Relaxed point defects in LaYSe3 (Pnma)

Each is one defect in a periodic cell, named by the atoms that it adds and removes. Nearby atoms may have rearranged, and its site needn't be the most stable one. Unless it was free, the lattice is the bulk crystal's, which may come from another functional.

One Se vacancy (La16Se47Y16, charge +2), relaxed in r2SCAN:
79
Lattice="0 10.2755 -7.0029 0 10.2755 7.0029 15.599 0 0" pbc="T T T"
Y 9.64 10.325 -6.447
Se 15.026 9.614 -5.323
Se 9.351 12.831 -5.254
Se 7.18 9.622 -5.14
La 4.94 7.618 -4.391
Y 2.019 10.287 -4.343
Se 11.094 9.499 -4.164
La 6.655 12.831 -3.889
Se 13.395 12.778 -3.835
La 8.892 7.668 -3.085
Se 2.236 7.777 -3.086
Y 13.429 10.131 -3.019
Se 4.412 4.477 -2.918
Se 4.453 14.763 -2.872
Y 13.708 15.432 -2.928
Y 13.693 5.317 -2.835
Se 4.264 11.086 -2.815
La 10.646 12.919 -2.586
Se 8.389 4.516 -1.861
Se 8.361 10.937 -1.884
Se 8.39 14.803 -1.875
Se 6.214 7.706 -1.728
Se 14.208 7.831 -1.696
Se 0.539 14.543 -1.657
Se 0.581 4.521 -1.619
La 2.892 2.593 -0.976
La 3.035 13.071 -0.741
Se 12.236 4.471 -0.571
Y 5.935 5.172 -0.599
Y 5.896 10.229 -0.611
Se 12.233 11.069 -0.646
Se 12.195 14.799 -0.609
Y 5.988 15.544 -0.622
Se 10.097 7.712 -0.371
La 1.132 17.917 -0.435
Se 10.007 17.973 -0.385
La 1.215 7.46 -0.254
Se 5.684 12.881 0.346
Se 5.529 2.548 0.368
La 14.445 2.517 0.353
Se 3.327 9.573 0.55
Se 3.43 19.713 0.544
Y 9.701 5.08 0.615
Y 9.705 10.349 0.568
La 14.332 13.047 0.59
Y 9.684 15.347 0.629
Se 3.386 16.045 0.586
Se 3.444 5.737 0.668
La 12.687 17.937 0.815
La 12.75 7.693 0.937
Se 15.047 9.705 1.534
Se 15.008 16.062 1.644
Se 1.537 2.529 1.702
Se 15.055 5.724 1.661
Se 7.236 9.637 1.83
Se 9.399 12.839 1.785
Se 1.504 12.866 1.772
Se 7.238 5.775 1.859
Se 7.24 16.045 1.89
La 4.929 7.717 2.547
Y 1.922 4.995 2.947
Se 11.21 5.812 2.904
Se 11.223 9.564 2.852
Y 1.888 10.322 2.88
Y 1.876 15.397 2.929
Se 11.198 16.126 2.899
La 6.692 12.855 3.129
Se 13.424 12.902 3.324
Se 2.222 7.664 3.816
La 8.95 7.709 3.844
Y 13.725 10.198 4.071
Se 4.402 10.995 4.083
La 10.689 12.87 4.46
Se 8.371 10.938 5.106
Se 6.263 7.744 5.195
Se 14.09 7.675 5.197
Se 0.589 10.889 5.372
Y 5.926 10.231 6.373
Se 12.202 10.932 6.38

One La vacancy (La15Se48Y16, charge -3), relaxed in r2SCAN:
79
Lattice="0 10.2755 -7.0029 0 10.2755 7.0029 15.599 0 0" pbc="T T T"
Se 3.348 9.68 -6.415
Y 9.718 10.346 -6.433
Se 15.03 9.649 -5.345
Se 7.304 9.607 -5.203
Se 9.371 12.841 -5.225
La 4.915 7.871 -4.383
Se 11.185 9.547 -4.13
Y 1.917 10.405 -3.961
La 6.658 12.844 -3.854
Se 13.3 12.842 -3.869
Se 2.241 7.709 -3.115
La 8.917 7.69 -3.145
Se 4.529 10.848 -3.035
Se 4.531 14.842 -3.038
Se 4.421 4.42 -2.887
Y 13.721 5.164 -2.931
Y 13.724 10.209 -2.863
Y 13.722 15.477 -2.864
La 10.663 12.84 -2.524
Se 8.378 4.486 -1.884
Se 8.347 10.912 -1.863
Se 8.351 14.783 -1.866
Se 6.279 7.721 -1.722
Se 13.993 7.664 -1.739
Se 6.275 17.969 -1.723
Se 0.555 4.489 -1.64
Se 0.52 10.84 -1.6
Se 0.515 14.843 -1.605
La 2.888 2.576 -0.896
Se 12.215 4.394 -0.643
Y 5.898 5.194 -0.622
Y 5.763 10.279 -0.585
Se 12.214 10.993 -0.589
Se 12.212 14.686 -0.591
Y 5.76 15.409 -0.587
La 1.118 7.665 -0.379
Se 10.103 7.695 -0.41
La 1.118 18.028 -0.379
Se 10.104 17.99 -0.409
La 14.693 12.842 0.316
Se 5.582 2.569 0.375
La 14.469 2.566 0.404
Se 5.476 12.845 0.353
Y 9.719 5.063 0.571
Se 3.348 5.735 0.585
Y 9.66 10.312 0.568
Y 9.66 15.374 0.568
Se 3.409 9.376 0.68
Se 3.406 16.314 0.682
La 12.741 7.709 0.949
La 12.742 17.98 0.949
Se 15.033 5.764 1.659
Se 15.042 9.601 1.655
Se 9.362 12.843 1.713
Se 15.044 16.089 1.653
Se 1.521 2.569 1.752
Se 7.3 5.798 1.802
Se 7.219 9.598 1.849
Se 1.621 12.841 1.779
Se 7.214 16.075 1.85
La 4.909 7.541 2.619
Se 11.184 5.863 2.871
Se 11.183 9.578 2.876
Y 1.933 10.36 2.862
Y 1.929 15.323 2.862
Se 11.182 16.106 2.876
Y 1.917 5.008 3.041
La 6.625 12.845 3.001
Se 13.314 12.844 3.043
Se 2.238 7.701 3.891
La 8.917 7.718 3.86
Y 13.722 10.249 4.075
Se 4.418 11.003 4.119
La 10.672 12.838 4.375
Se 8.372 10.932 5.123
Se 13.993 7.746 5.262
Se 0.561 10.92 5.363
Y 5.897 10.219 6.382
Se 12.217 11.01 6.364

One Y vacancy (La16Se48Y15, charge -3), relaxed in r2SCAN:
79
Lattice="0 10.2755 -7.0029 0 10.2755 7.0029 15.599 0 0" pbc="T T T"
Se 3.454 9.798 -6.479
Y 9.733 10.352 -6.413
Se 14.902 9.661 -5.454
Se 7.289 9.637 -5.185
Se 1.538 12.753 -5.181
Se 9.374 12.852 -5.216
La 4.737 8.083 -4.373
Se 11.182 9.544 -4.114
La 6.658 12.807 -3.853
Se 13.303 12.844 -3.861
Se 2.151 7.749 -3.152
La 8.909 7.69 -3.158
Y 13.834 10.211 -2.967
Y 13.747 5.164 -2.911
Se 4.535 10.912 -2.924
Se 4.386 14.671 -2.854
Y 13.731 15.458 -2.868
Se 4.399 4.332 -2.827
La 10.683 12.821 -2.538
Se 8.375 4.51 -1.865
Se 6.254 7.707 -1.769
Se 13.994 7.682 -1.762
Se 8.392 10.915 -1.846
Se 8.335 14.755 -1.839
Se 0.559 14.664 -1.658
Se 14.101 17.967 -1.722
Se 0.576 4.452 -1.635
Se 0.472 10.833 -1.487
La 2.795 12.584 -1.141
La 2.906 2.477 -0.757
Se 12.211 4.43 -0.607
Y 5.885 5.205 -0.606
Y 5.926 10.223 -0.607
Se 12.208 10.935 -0.64
Se 12.196 14.678 -0.604
La 1.131 7.726 -0.471
Y 5.816 15.476 -0.528
Se 10.06 7.692 -0.393
Se 10.074 17.986 -0.399
La 1.186 18.29 -0.226
La 14.52 12.764 0.347
Se 5.661 2.584 0.356
La 14.541 2.552 0.448
Se 5.439 12.842 0.389
Y 9.697 5.076 0.601
Se 3.402 5.861 0.634
Se 3.399 9.55 0.587
Y 9.722 10.316 0.593
Y 9.651 15.374 0.597
Se 3.409 16.345 0.686
La 12.731 7.688 0.917
La 12.757 17.96 0.942
Se 15.007 5.781 1.649
Se 15.051 16.042 1.649
Se 15.016 9.591 1.698
Se 9.342 12.839 1.731
Se 1.63 12.864 1.672
Se 7.233 5.803 1.859
Se 7.26 9.616 1.86
Se 7.202 16.096 1.873
La 4.888 7.725 2.602
Y 1.87 4.995 2.878
Se 11.196 5.841 2.894
Se 11.197 9.54 2.881
Y 1.903 10.346 2.876
Y 1.947 15.405 2.935
Se 11.178 16.079 2.901
La 6.648 12.849 3.104
Se 13.344 12.817 3.112
Se 2.245 7.698 3.909
La 8.932 7.689 3.859
Se 4.452 10.948 4.039
Y 13.697 10.195 4.126
La 10.686 12.891 4.398
Se 8.405 10.943 5.11
Se 6.279 7.678 5.231
Se 0.573 10.94 5.336
Se 12.181 11.045 6.347
Y 5.927 10.211 6.353

One interstitial Se atom (La16Se49Y16, charge -2), loosely relaxed in r2SCAN:
81
Lattice="0 10.2755 -7.0029 0 10.2755 7.0029 15.599 0 0" pbc="T T T"
Se 3.402 9.571 -6.378
Y 9.801 10.587 -6.328
Se 15 9.667 -5.392
Se 7.253 9.508 -5.139
Se 8.596 12.837 -5.118
La 4.952 7.716 -4.401
Se 11.2 9.588 -4.076
Y 1.855 10.327 -4.129
La 6.392 12.849 -3.515
Se 13.686 12.842 -3.488
Se 2.258 7.698 -3.154
Y 13.784 5.214 -3.087
La 8.953 7.707 -3.107
Se 4.435 4.409 -2.86
Y 13.712 10.171 -2.872
La 10.676 12.839 -2.91
Y 13.714 15.512 -2.873
Se 4.312 10.877 -2.801
Se 4.31 14.815 -2.798
Se 8.396 4.45 -1.839
Se 14.153 7.686 -1.805
Se 8.353 10.893 -1.84
Se 8.357 14.8 -1.844
Se 0.572 4.479 -1.683
Se 6.247 7.649 -1.729
Se 0.627 10.865 -1.616
Se 0.624 14.819 -1.616
La 2.845 2.565 -0.916
Se 12.286 4.724 -0.874
La 2.855 12.842 -0.9
Y 5.94 10.15 -0.553
Se 12.187 10.949 -0.638
Se 12.189 14.731 -0.638
Y 5.94 15.539 -0.552
Y 5.956 5.123 -0.521
La 1.171 7.695 -0.392
La 1.171 17.997 -0.395
Se 9.974 7.628 -0.315
Se 9.98 18.055 -0.324
La 14.432 12.84 0.202
Se 5.597 12.845 0.266
La 14.308 2.566 0.428
Se 5.376 2.569 0.546
Se 3.405 5.847 0.626
Se 3.43 9.554 0.642
Y 9.719 10.32 0.579
Y 9.72 15.366 0.578
Se 3.431 16.139 0.646
Y 9.797 4.817 0.68
La 12.698 7.624 0.791
La 12.7 18.053 0.79
Se 11.45 2.567 1.195
Se 15.101 9.553 1.535
Se 15.106 16.138 1.536
Se 15.005 5.747 1.614
Se 1.494 2.57 1.743
Se 1.498 12.844 1.719
Se 9.425 12.843 1.807
Se 7.244 5.892 1.872
Se 7.243 9.688 1.915
Se 7.24 15.99 1.917
La 4.949 7.702 2.604
Se 11.231 9.467 2.803
Se 11.23 16.212 2.805
Y 1.857 5.087 2.877
Se 11.198 5.816 2.93
Y 1.936 10.343 2.897
Y 1.934 15.343 2.902
Se 13.333 12.844 3.003
La 6.723 12.843 3.098
Se 2.256 7.715 3.849
La 8.953 7.698 3.891
Y 13.782 10.196 3.916
Se 4.435 11.004 4.141
La 10.749 12.84 4.497
Se 14.152 7.722 5.198
Se 8.39 10.969 5.167
Se 6.25 7.765 5.273
Se 0.575 10.924 5.317
Se 12.288 10.689 6.125
Y 5.957 10.29 6.484

One interstitial La atom (La17Se48Y16, charge +3), relaxed in r2SCAN:
81
Lattice="0 10.2755 -7.0029 0 10.2755 7.0029 15.599 0 0" pbc="T T T"
Y 9.526 10.253 -6.56
Se 3.385 9.596 -6.422
Se 14.957 9.823 -5.365
Se 7.201 9.667 -5.163
Se 9.194 12.839 -5.225
La 4.896 7.75 -4.419
Se 11.228 9.866 -4.222
Y 1.875 10.342 -4.113
Se 11.175 5.994 -4.042
La 6.545 12.844 -3.826
Se 2.212 7.707 -3.189
La 8.892 7.876 -3.128
Se 13.57 12.842 -3.103
Se 4.426 4.441 -2.965
Y 13.726 5.184 -3.035
Se 4.394 10.953 -2.889
Se 4.391 14.732 -2.885
Y 13.729 10.091 -2.767
Y 13.733 15.594 -2.761
La 10.597 12.837 -1.986
Se 8.338 4.468 -1.95
Se 6.261 7.704 -1.772
Se 8.372 10.853 -1.822
Se 8.371 14.829 -1.822
Se 0.628 4.506 -1.717
Se 14.051 7.598 -1.708
Se 0.616 10.838 -1.6
Se 0.615 14.841 -1.598
La 3.019 2.563 -1.028
La 2.881 12.837 -0.935
Se 12.19 4.399 -0.689
Y 5.85 5.201 -0.649
Y 5.892 10.183 -0.578
Y 5.887 15.503 -0.578
La 1.172 7.685 -0.415
Se 10.125 7.679 -0.428
Se 12.211 10.833 -0.441
Se 12.206 14.848 -0.44
La 1.169 18.013 -0.41
Se 10.125 18.002 -0.429
La 14.895 2.571 0.031
Se 5.575 12.843 0.302
La 14.462 12.84 0.26
Se 5.589 2.569 0.353
Y 9.514 5.156 0.452
Se 3.385 5.829 0.59
Se 3.402 9.531 0.58
Se 3.404 16.169 0.584
Y 9.655 10.202 0.706
Y 9.648 15.48 0.706
La 12.755 7.611 0.942
La 12.753 18.053 0.945
La 11.932 2.572 1.609
Se 14.963 5.591 1.643
Se 15.047 9.533 1.614
Se 9.384 12.841 1.577
Se 15.054 16.155 1.616
Se 1.672 2.57 1.669
Se 1.503 12.843 1.701
Se 7.189 5.735 1.85
Se 7.215 9.555 1.879
Se 7.206 16.122 1.883
La 4.892 7.679 2.592
Se 11.223 5.53 2.789
Y 1.917 10.327 2.806
Y 1.922 15.357 2.809
Y 1.877 5.07 2.897
Se 11.18 9.39 2.956
La 6.655 12.845 3.047
Se 13.334 12.843 3.063
Se 2.209 7.706 3.821
La 8.896 7.524 3.872
Y 13.713 10.224 3.968
Se 4.428 10.967 4.035
La 10.63 12.857 4.284
Se 8.339 10.963 5.053
Se 6.268 7.707 5.233
Se 14.051 7.813 5.301
Se 0.627 10.905 5.284
Se 12.182 11.03 6.303
Y 5.862 10.213 6.352
